Relaxed crystal structures

Sr8Cu3In4N5 (Immm), relaxed in PBE:
{"group": "Immm", "cell": {"a": 3.838, "b": 12.497, "c": 19.071}, "sites": [["Sr", "8l", 0, 0.3487, 0.4015], ["Sr", "8l", 0, 0.3512, 0.2108], ["Cu", "2a", 0, 0, 0], ["Cu", "4i", 0, 0, 0.1931], ["In", "4g", 0, 0.3486, 0], ["In", "4i", 0, 0, 0.4163], ["N", "2b", 0, 0.5, 0.5], ["N", "8l", 0, 0.1508, 0.1947]]}

Ti3TlN (Pm-3m), relaxed in PBE:
{"group": "Pm-3m", "cell": {"a": 4.21}, "sites": [["Ti", "3c", 0, 0.5, 0.5], ["Tl", "1a", 0, 0, 0], ["N", "1b", 0.5, 0.5, 0.5]]}

Ti3InN (Pm-3m), relaxed in PBE:
{"group": "Pm-3m", "cell": {"a": 4.199}, "sites": [["Ti", "3c", 0, 0.5, 0.5], ["In", "1a", 0, 0, 0], ["N", "1b", 0.5, 0.5, 0.5]]}

Lu3HgN (Pm-3m), relaxed in PBE:
{"group": "Pm-3m", "cell": {"a": 4.673}, "sites": [["Lu", "3c", 0, 0.5, 0.5], ["Hg", "1a", 0, 0, 0], ["N", "1b", 0.5, 0.5, 0.5]]}
